Relaxed point defects in EuNiIn5 (P4/mmm)

Each is one defect in a periodic cell, named by the atoms that it adds and removes. Nearby atoms may have rearranged, and its site needn't be the most stable one. Unless it was free, the lattice is the bulk crystal's, which may come from another functional.

One interstitial Cl atom (ClEu10In50Ni10), relaxed in r2SCAN with the lattice free:
71
Lattice="4.6509 -9.3018 -7.5385 -9.3018 -4.6509 -7.5385 27.9054 -9.3018 -15.077" pbc="T T T"
In 23.19 -20.87 -27.847
In 20.915 -18.557 -24.931
Eu 13.94 -18.589 -22.636
Eu 18.597 -18.583 -22.602
Eu 23.242 -18.583 -22.602
Eu 27.896 -18.586 -22.619
In 16.254 -16.257 -22.65
In 20.919 -16.261 -22.54
In 9.347 -16.302 -20.308
In 13.958 -16.271 -20.304
In 18.427 -16.261 -20.315
In 23.412 -16.26 -20.315
In 27.881 -16.25 -20.304
In 11.653 -13.981 -20.305
In 16.233 -13.889 -20.305
In 20.919 -13.768 -20.315
Cl 20.919 -16.26 -18.85
Ni 9.388 -14.037 -18.85
Ni 13.943 -13.935 -18.85
Ni 27.914 -13.935 -18.85
Ni 18.498 -13.833 -18.85
Ni 23.347 -13.84 -18.85
In 6.967 -14.102 -17.385
In 11.653 -13.981 -17.394
In 16.233 -13.889 -17.394
In 25.612 -13.88 -17.392
In 20.919 -13.768 -17.385
In 9.459 -11.609 -17.385
In 13.928 -11.599 -17.396
In 18.539 -11.568 -17.392
In 23.291 -11.574 -17.394
In 6.967 -11.61 -15.16
Eu -4.658 -13.938 -15.063
Eu -0.012 -13.938 -15.063
Eu 4.644 -13.932 -15.098
Eu 9.289 -13.932 -15.098
Eu 13.943 -13.935 -15.081
Eu 18.597 -13.938 -15.098
In 2.301 -11.606 -15.05
In 11.632 -11.613 -15.05
In 16.265 -11.624 -15.111
In 20.923 -11.595 -15.05
In 0.036 -11.574 -12.767
In 4.67 -11.605 -12.768
In 9.263 -11.614 -12.768
In 13.897 -11.645 -12.767
In 16.269 -9.452 -12.776
In -2.345 -9.299 -12.765
In 2.326 -9.269 -12.765
In 6.971 -9.313 -12.768
In 11.576 -9.339 -12.77
Ni 13.841 -9.38 -11.311
Ni -4.661 -9.265 -11.311
Ni -0.01 -9.284 -11.311
Ni 4.641 -9.303 -11.311
Ni 9.273 -9.284 -11.311
In -2.345 -9.299 -9.858
In 2.326 -9.269 -9.858
In 6.971 -9.313 -9.854
In 11.576 -9.339 -9.853
In -4.689 -6.963 -9.854
In -0.056 -6.994 -9.856
In 4.696 -7.001 -9.853
In 9.307 -6.969 -9.858
In 13.776 -6.959 -9.846
In -2.321 -6.962 -7.572
In 6.97 -6.944 -7.572
In 2.312 -6.973 -7.512
In -2.293 -4.578 -5.231
In 2.311 -4.605 -5.23
In 0.019 -2.303 -2.316
